Relaxed structures from a DFT study of SiMe4 adsorbed on bare α-Al2O3(0001)

They can include metastable forms and reference structures, such as a clean host or a free molecule. Learned potentials proposed many of the starting structures, and made any amorphous part.

A slab (Al56C4H12O84Si), relaxed in r2SCAN+rVV10 with the first 35 atoms held:
157
Lattice="12.5758 0 0 -6.2879 10.891 0 0 0 28" pbc="T T F"
Al 0.001 0 5
Al 8.085 1.556 5
Al 3.594 3.112 5
Al -0.897 4.668 5
Al 7.187 6.224 5
Al 2.696 7.78 5
Al -1.796 9.335 5
O 11.002 0.59 5.137
O 1.299 1.069 5.137
O 3.871 1.453 5.137
O 6.511 2.146 5.137
O 9.383 2.625 5.137
O -0.621 3.009 5.137
O 2.019 3.702 5.137
O 4.892 4.181 5.137
O 7.464 4.565 5.137
O -2.472 5.258 5.137
O 0.401 5.737 5.137
O 2.972 6.121 5.137
O 5.612 6.814 5.137
O -4.091 7.293 5.137
O -1.519 7.677 5.137
O 1.121 8.369 5.137
O 3.994 8.848 5.137
O 6.565 9.233 5.137
O -3.37 9.925 5.137
O -0.498 10.404 5.137
O 2.074 10.789 5.137
Al 5.391 1.038 6.002
Al 0.899 2.594 6.002
Al 8.984 4.149 6.002
Al 4.492 5.705 6.002
Al 0.001 7.261 6.002
Al -4.49 8.817 6.002
Al 3.594 10.373 6.002
Al 2.696 0.518 6.284
Al 10.78 2.075 6.284
Al 6.289 3.632 6.284
Al 1.797 5.188 6.283
Al -2.693 6.743 6.285
Al 5.39 8.298 6.283
Al 0.898 9.853 6.284
O 4.277 0.061 7.283
O 6.794 0.561 7.285
O 9.594 0.936 7.284
O -0.215 1.617 7.284
O 2.302 2.115 7.283
O 5.104 2.487 7.281
O 7.87 3.174 7.285
O 10.386 3.672 7.285
O 0.611 4.04 7.278
O 3.379 4.728 7.28
O 5.894 5.228 7.282
O 8.694 5.601 7.285
O -1.116 6.286 7.28
O 1.4 6.783 7.276
O 4.205 7.159 7.279
O 6.972 7.843 7.281
O -3.093 8.342 7.279
O -0.288 8.715 7.279
O 2.484 9.401 7.277
O 4.996 9.898 7.282
O -4.779 10.271 7.283
Al 0.001 -0.001 8.179
Al 8.086 1.558 8.18
Al 3.597 3.111 8.174
Al -0.893 4.672 8.175
Al 7.185 6.227 8.179
Al 2.691 7.779 8.167
Al -1.797 9.33 8.177
Al 5.391 1.033 8.581
Al 0.899 2.593 8.576
Al 8.984 4.153 8.582
Al 4.492 5.706 8.589
Al 0 7.263 8.602
Al -4.489 8.817 8.581
Al 3.594 10.373 8.577
O 8.38 0.1 9.489
O 11.171 0.474 9.484
O 1.113 0.98 9.484
O 3.886 1.657 9.481
O 6.681 2.028 9.485
O 9.197 2.536 9.483
O -0.601 3.211 9.489
O 2.186 3.586 9.483
O 4.707 4.081 9.472
O 7.475 4.771 9.487
O -2.301 5.144 9.483
O 0.213 5.628 9.459
O 2.98 6.331 9.46
O 5.791 6.702 9.473
O 8.301 7.204 9.485
O -1.52 7.891 9.464
O 1.306 8.267 9.456
O 3.811 8.763 9.482
O 6.579 9.439 9.481
O -3.202 9.811 9.483
O -0.681 10.311 9.483
Al 2.7 0.514 10.479
Al 10.78 2.08 10.481
Al 6.282 3.635 10.48
Al 1.792 5.201 10.46
Al -2.681 6.748 10.48
Al 5.388 8.293 10.473
Al 0.894 9.835 10.478
Al 2.684 7.773 10.738
Al 8.081 1.555 10.763
Al 3.595 3.117 10.753
Al -0.891 4.687 10.758
Al 7.183 6.224 10.762
Al -1.785 9.32 10.759
Al -6.288 10.889 10.763
O 6.965 0.439 11.627
O 9.603 1.144 11.625
O -0.402 1.523 11.624
O 2.478 2.005 11.62
O 5.111 2.698 11.626
O 7.681 3.082 11.625
O -2.011 3.568 11.624
O 0.624 4.264 11.639
O 3.193 4.642 11.61
O 6.054 5.122 11.632
O 8.707 5.812 11.626
O -1.281 6.209 11.617
O 1.561 6.674 11.586
O 4.208 7.361 11.609
O 6.782 7.747 11.628
O -2.912 8.226 11.633
O -0.271 8.895 11.617
O 2.292 9.289 11.637
O 5.168 9.778 11.623
O -4.767 10.476 11.625
O -2.193 10.85 11.623
Al 5.389 1.035 11.726
Al 0.898 2.596 11.691
Al 8.984 4.151 11.727
Al -4.49 8.815 11.727
Al 3.59 10.371 11.695
Al 4.483 5.71 11.843
Al 0.009 7.257 11.988
H 0.256 6.177 13.749
H 0.851 7.945 13.781
H 3.024 5.302 13.911
H 3.634 6.983 14.005
C 0.418 7.096 14.331
C 3.293 6.121 14.588
H -0.516 7.403 14.802
H 4.1 5.794 15.248
Si 1.768 6.592 15.568
H 0.911 4.288 15.872
H 2.458 8.91 16.114
C 1.142 5.125 16.536
C 2.118 8.043 16.686
H 0.234 5.369 17.092
H 1.228 8.34 17.245
H 1.889 4.781 17.255
H 2.898 7.799 17.411

A slab (Al56C4H12O84Si), relaxed in r2SCAN+rVV10 with the first 35 atoms held:
157
Lattice="12.5758 0 0 -6.2879 10.891 0 0 0 28" pbc="T T F"
Al 0.001 0 5
Al 8.085 1.556 5
Al 3.594 3.112 5
Al -0.897 4.668 5
Al 7.187 6.224 5
Al 2.696 7.78 5
Al -1.796 9.335 5
O 11.002 0.59 5.137
O 1.299 1.069 5.137
O 3.871 1.453 5.137
O 6.511 2.146 5.137
O 9.383 2.625 5.137
O -0.621 3.009 5.137
O 2.019 3.702 5.137
O 4.892 4.181 5.137
O 7.464 4.565 5.137
O -2.472 5.258 5.137
O 0.401 5.737 5.137
O 2.972 6.121 5.137
O 5.612 6.814 5.137
O -4.091 7.293 5.137
O -1.519 7.677 5.137
O 1.121 8.369 5.137
O 3.994 8.848 5.137
O 6.565 9.233 5.137
O -3.37 9.925 5.137
O -0.498 10.404 5.137
O 2.074 10.789 5.137
Al 5.391 1.038 6.002
Al 0.899 2.594 6.002
Al 8.984 4.149 6.002
Al 4.492 5.705 6.002
Al 0.001 7.261 6.002
Al -4.49 8.817 6.002
Al 3.594 10.373 6.002
Al 2.696 0.52 6.283
Al 10.781 2.075 6.284
Al 6.288 3.632 6.284
Al 1.798 5.186 6.283
Al -2.695 6.742 6.284
Al 5.39 8.297 6.285
Al 0.899 9.854 6.284
O 4.278 0.061 7.282
O 6.794 0.56 7.284
O 9.594 0.934 7.285
O -0.215 1.618 7.282
O 2.302 2.115 7.279
O 5.104 2.485 7.277
O 7.869 3.172 7.285
O 10.382 3.673 7.28
O 0.609 4.047 7.28
O 3.379 4.732 7.275
O 5.896 5.228 7.279
O 8.694 5.602 7.283
O -1.115 6.285 7.283
O 1.398 6.787 7.279
O 4.206 7.16 7.28
O 6.975 7.844 7.279
O -3.087 8.34 7.283
O -0.288 8.714 7.284
O 2.48 9.396 7.285
O 4.996 9.898 7.285
O -4.777 10.268 7.281
Al 0.005 0.001 8.179
Al 8.086 1.555 8.18
Al 3.596 3.117 8.166
Al -0.9 4.665 8.174
Al 7.182 6.228 8.177
Al 2.697 7.774 8.176
Al -1.797 9.336 8.179
Al 5.39 1.038 8.576
Al 0.899 2.593 8.589
Al 8.979 4.151 8.581
Al 4.494 5.706 8.602
Al 0 7.262 8.576
Al -4.492 8.816 8.581
Al 3.597 10.371 8.582
O 8.378 0.103 9.483
O 11.175 0.478 9.488
O 1.113 0.97 9.473
O 3.888 1.654 9.482
O 6.676 2.029 9.49
O 9.196 2.536 9.485
O -0.615 3.22 9.471
O 2.198 3.591 9.459
O 4.711 4.072 9.456
O 7.474 4.771 9.484
O -2.304 5.143 9.481
O 0.216 5.65 9.482
O 2.971 6.338 9.459
O 5.798 6.707 9.464
O 8.301 7.204 9.483
O -1.504 7.882 9.484
O 1.286 8.252 9.489
O 3.81 8.757 9.484
O 6.581 9.437 9.486
O -3.199 9.81 9.481
O -0.682 10.316 9.484
Al 2.691 0.524 10.472
Al 10.788 2.079 10.481
Al 6.274 3.645 10.479
Al 1.812 5.184 10.46
Al -2.7 6.741 10.479
Al 5.388 8.285 10.481
Al 0.903 9.852 10.481
Al 3.593 3.125 10.737
Al 0.004 0.005 10.762
Al 8.086 1.561 10.763
Al -0.894 4.664 10.752
Al 7.168 6.222 10.76
Al 2.708 7.764 10.759
Al -1.798 9.337 10.763
O 6.97 0.448 11.625
O 9.609 1.144 11.626
O -0.386 1.533 11.632
O 2.474 2.011 11.607
O 5.102 2.707 11.637
O 7.677 3.085 11.627
O -2.015 3.561 11.626
O 0.627 4.249 11.608
O 3.203 4.647 11.585
O 6.042 5.123 11.618
O 8.697 5.811 11.624
O -1.298 6.188 11.62
O 1.584 6.663 11.638
O 4.222 7.341 11.618
O 6.784 7.746 11.633
O -2.915 8.227 11.625
O -0.276 8.923 11.624
O 2.3 9.294 11.624
O 5.172 9.781 11.626
O -4.765 10.481 11.628
O -2.2 10.863 11.623
Al 5.391 1.042 11.692
Al 8.982 4.151 11.725
Al 0.003 7.26 11.691
Al -4.492 8.817 11.726
Al 3.595 10.372 11.727
Al 0.909 2.6 11.851
Al 4.484 5.699 11.987
H 4.659 4.615 13.772
H 3.413 6.004 13.756
H 1.26 4.053 13.908
H 2.41 2.676 13.964
C 4.13 5.4 14.333
C 1.84 3.394 14.565
H 4.855 6.054 14.818
H 1.158 2.848 15.222
Si 3.029 4.45 15.554
H 1.47 6.336 15.941
H 4.691 2.672 16.015
C 4.123 3.381 16.622
C 2.088 5.696 16.576
H 2.762 6.34 17.144
H 4.837 3.98 17.19
H 3.531 2.805 17.336
H 1.425 5.198 17.287

A slab (Al56C4H12O84Si), relaxed in r2SCAN+rVV10 with the first 35 atoms held:
157
Lattice="12.5758 0 0 -6.2879 10.891 0 0 0 28" pbc="T T F"
Al 0.001 0 5
Al 8.085 1.556 5
Al 3.594 3.112 5
Al -0.897 4.668 5
Al 7.187 6.224 5
Al 2.696 7.78 5
Al -1.796 9.335 5
O 11.002 0.59 5.137
O 1.299 1.069 5.137
O 3.871 1.453 5.137
O 6.511 2.146 5.137
O 9.383 2.625 5.137
O -0.621 3.009 5.137
O 2.019 3.702 5.137
O 4.892 4.181 5.137
O 7.464 4.565 5.137
O -2.472 5.258 5.137
O 0.401 5.737 5.137
O 2.972 6.121 5.137
O 5.612 6.814 5.137
O -4.091 7.293 5.137
O -1.519 7.677 5.137
O 1.121 8.369 5.137
O 3.994 8.848 5.137
O 6.565 9.233 5.137
O -3.37 9.925 5.137
O -0.498 10.404 5.137
O 2.074 10.789 5.137
Al 5.391 1.038 6.002
Al 0.899 2.594 6.002
Al 8.984 4.149 6.002
Al 4.492 5.705 6.002
Al 0.001 7.261 6.002
Al -4.49 8.817 6.002
Al 3.594 10.373 6.002
Al 2.695 0.52 6.285
Al 10.782 2.075 6.284
Al 6.288 3.631 6.284
Al 1.797 5.186 6.283
Al -2.693 6.742 6.283
Al 5.391 8.299 6.284
Al 0.898 9.854 6.284
O 4.278 0.061 7.285
O 6.792 0.561 7.284
O 9.593 0.936 7.285
O -0.216 1.617 7.279
O 2.302 2.114 7.28
O 5.102 2.491 7.285
O 7.869 3.173 7.284
O 10.38 3.674 7.277
O 0.613 4.044 7.276
O 3.383 4.732 7.279
O 5.895 5.229 7.284
O 8.694 5.602 7.282
O -1.115 6.285 7.279
O 1.404 6.785 7.281
O 4.205 7.159 7.283
O 6.97 7.84 7.283
O -3.09 8.34 7.281
O -0.287 8.714 7.282
O 2.482 9.4 7.28
O 4.997 9.897 7.283
O -4.778 10.265 7.279
Al 0.006 0.002 8.176
Al 8.084 1.556 8.18
Al 3.589 3.114 8.176
Al -0.895 4.664 8.167
Al 7.188 6.225 8.179
Al 2.695 7.783 8.175
Al -1.797 9.332 8.179
Al 5.387 1.036 8.582
Al 0.899 2.592 8.602
Al 8.984 4.149 8.576
Al 4.493 5.705 8.577
Al 0 7.261 8.589
Al -4.491 8.818 8.581
Al 3.598 10.376 8.581
O 8.378 0.104 9.485
O 11.175 0.478 9.483
O 1.114 0.961 9.463
O 3.883 1.659 9.484
O 6.681 2.029 9.483
O 9.2 2.54 9.49
O -0.625 3.221 9.456
O 2.207 3.594 9.459
O 4.707 4.096 9.489
O 7.48 4.769 9.484
O -2.307 5.142 9.482
O 0.215 5.638 9.46
O 2.989 6.324 9.483
O 5.783 6.698 9.484
O 8.299 7.202 9.481
O -1.512 7.887 9.473
O 1.3 8.259 9.472
O 3.81 8.76 9.481
O 6.58 9.436 9.483
O -3.202 9.81 9.486
O -0.682 10.311 9.487
Al 2.684 0.528 10.481
Al 10.799 2.079 10.478
Al 6.284 3.628 10.481
Al 1.788 5.175 10.461
Al -2.688 6.744 10.472
Al 5.392 8.304 10.479
Al 0.899 9.846 10.48
Al -0.886 4.661 10.738
Al 0.009 0.017 10.758
Al 8.089 1.553 10.763
Al 3.574 3.109 10.759
Al 7.189 6.224 10.763
Al 2.691 7.778 10.753
Al -1.794 9.332 10.762
O 6.966 0.443 11.625
O 9.613 1.145 11.627
O -0.381 1.541 11.615
O 2.45 2.01 11.619
O 5.103 2.697 11.624
O 7.683 3.077 11.625
O -2.002 3.564 11.638
O 0.628 4.238 11.586
O 3.183 4.633 11.638
O 6.069 5.114 11.624
O 8.711 5.81 11.623
O -1.291 6.188 11.607
O 1.571 6.668 11.611
O 4.212 7.367 11.62
O 6.786 7.748 11.625
O -2.913 8.223 11.628
O -0.275 8.905 11.632
O 2.296 9.301 11.626
O 5.176 9.79 11.623
O -4.768 10.48 11.633
O -2.199 10.858 11.626
Al 5.389 1.038 11.727
Al 8.987 4.147 11.691
Al 4.49 5.703 11.694
Al -4.489 8.818 11.727
Al 3.596 10.373 11.725
Al 0.001 7.25 11.844
Al 0.897 2.602 11.988
H -0.156 2.974 13.752
H 1.67 3.36 13.776
H 1.073 6.177 13.938
H -0.696 5.901 13.966
C 0.778 3.031 14.331
C 0.202 6.014 14.583
H 0.973 2.069 14.805
H 0.075 6.874 15.243
Si 0.473 4.442 15.564
H -1.918 3.9 15.923
H 2.871 4.825 16.055
C -1.044 4.024 16.567
C 1.982 4.603 16.649
H -0.91 3.097 17.129
H 2.174 3.683 17.207
H -1.272 4.817 17.283
H 1.859 5.41 17.375

A slab (Al56C4H12O84Si), relaxed in r2SCAN+rVV10 with the first 35 atoms held:
157
Lattice="12.5758 0 0 -6.2879 10.891 0 0 0 28" pbc="T T F"
Al 0.001 0 5
Al 8.085 1.556 5
Al 3.594 3.112 5
Al -0.897 4.668 5
Al 7.187 6.224 5
Al 2.696 7.78 5
Al -1.796 9.335 5
O 11.002 0.59 5.137
O 1.299 1.069 5.137
O 3.871 1.453 5.137
O 6.511 2.146 5.137
O 9.383 2.625 5.137
O -0.621 3.009 5.137
O 2.019 3.702 5.137
O 4.892 4.181 5.137
O 7.464 4.565 5.137
O -2.472 5.258 5.137
O 0.401 5.737 5.137
O 2.972 6.121 5.137
O 5.612 6.814 5.137
O -4.091 7.293 5.137
O -1.519 7.677 5.137
O 1.121 8.369 5.137
O 3.994 8.848 5.137
O 6.565 9.233 5.137
O -3.37 9.925 5.137
O -0.498 10.404 5.137
O 2.074 10.789 5.137
Al 5.391 1.038 6.002
Al 0.899 2.594 6.002
Al 8.984 4.149 6.002
Al 4.492 5.705 6.002
Al 0.001 7.261 6.002
Al -4.49 8.817 6.002
Al 3.594 10.373 6.002
Al 2.695 0.521 6.284
Al 10.781 2.074 6.283
Al 6.288 3.631 6.284
Al 1.797 5.186 6.285
Al -2.694 6.742 6.284
Al 5.39 8.299 6.283
Al 0.9 9.854 6.284
O 4.276 0.06 7.285
O 6.789 0.561 7.28
O 9.592 0.935 7.28
O -0.214 1.621 7.275
O 2.302 2.117 7.279
O 5.101 2.49 7.283
O 7.868 3.174 7.283
O 10.381 3.675 7.278
O 0.612 4.048 7.28
O 3.382 4.732 7.279
O 5.896 5.228 7.282
O 8.695 5.603 7.284
O -1.113 6.285 7.285
O 1.403 6.786 7.285
O 4.205 7.156 7.281
O 6.973 7.84 7.282
O -3.087 8.339 7.284
O -0.286 8.713 7.285
O 2.48 9.397 7.282
O 4.997 9.894 7.279
O -4.777 10.264 7.277
Al 0.003 0.005 8.166
Al 8.083 1.553 8.174
Al 3.59 3.116 8.176
Al -0.897 4.663 8.176
Al 7.186 6.224 8.179
Al 2.7 7.78 8.179
Al -1.794 9.334 8.18
Al 5.386 1.039 8.58
Al 0.901 2.594 8.602
Al 8.983 4.15 8.577
Al 4.491 5.704 8.581
Al 0.004 7.259 8.583
Al -4.49 8.817 8.576
Al 3.594 10.372 8.589
O 8.368 0.108 9.472
O 11.181 0.479 9.459
O 1.118 0.96 9.456
O 3.882 1.659 9.482
O 6.679 2.031 9.481
O 9.199 2.538 9.482
O -0.621 3.226 9.459
O 2.205 3.596 9.464
O 4.708 4.092 9.483
O 7.479 4.771 9.483
O -2.307 5.14 9.489
O 0.217 5.645 9.485
O 2.988 6.325 9.486
O 5.784 6.698 9.481
O 8.301 7.205 9.484
O -1.502 7.883 9.483
O 1.294 8.257 9.488
O 3.808 8.749 9.472
O 6.584 9.433 9.482
O -3.205 9.808 9.49
O -0.685 10.315 9.485
Al 2.682 0.533 10.477
Al 10.795 2.072 10.46
Al 6.283 3.629 10.479
Al 1.795 5.173 10.481
Al -2.689 6.74 10.481
Al 5.386 8.303 10.472
Al 0.907 9.858 10.481
Al 0 0.014 10.736
Al 8.089 1.552 10.753
Al 3.576 3.111 10.758
Al -0.885 4.652 10.759
Al 7.185 6.225 10.763
Al 2.699 7.784 10.762
Al -1.794 9.34 10.763
O 6.968 0.449 11.626
O 9.61 1.138 11.61
O -0.391 1.535 11.585
O 2.45 2.011 11.614
O 5.104 2.699 11.623
O 7.685 3.076 11.62
O -2.009 3.551 11.638
O 0.629 4.228 11.621
O 3.191 4.633 11.633
O 6.068 5.115 11.625
O 8.707 5.811 11.624
O -1.293 6.182 11.624
O 1.579 6.669 11.626
O 4.218 7.369 11.628
O 6.783 7.751 11.622
O -2.911 8.227 11.625
O -0.272 8.922 11.626
O 2.309 9.312 11.632
O 5.168 9.79 11.605
O -4.779 10.487 11.637
O -2.204 10.864 11.627
Al 5.389 1.04 11.725
Al 8.986 4.148 11.695
Al 4.49 5.705 11.726
Al 0.002 7.26 11.727
Al -4.49 8.822 11.689
Al 3.603 10.379 11.852
Al 0.892 2.586 11.986
H 1.102 1.472 13.739
H -0.147 2.858 13.788
H 10.273 0.948 13.934
H 5.094 10.428 13.935
C 0.583 2.24 14.333
C 10.846 0.258 14.564
H 1.317 2.881 14.82
H 3.874 10.609 15.223
Si -0.478 1.242 15.551
H -5.112 10.311 15.82
H 10.588 3.121 16.128
C 0.649 0.095 16.498
C -1.344 2.44 16.689
H 1.399 0.649 17.067
H 6.371 10.372 17.202
H -0.629 3.045 17.251
H 10.605 1.911 17.411
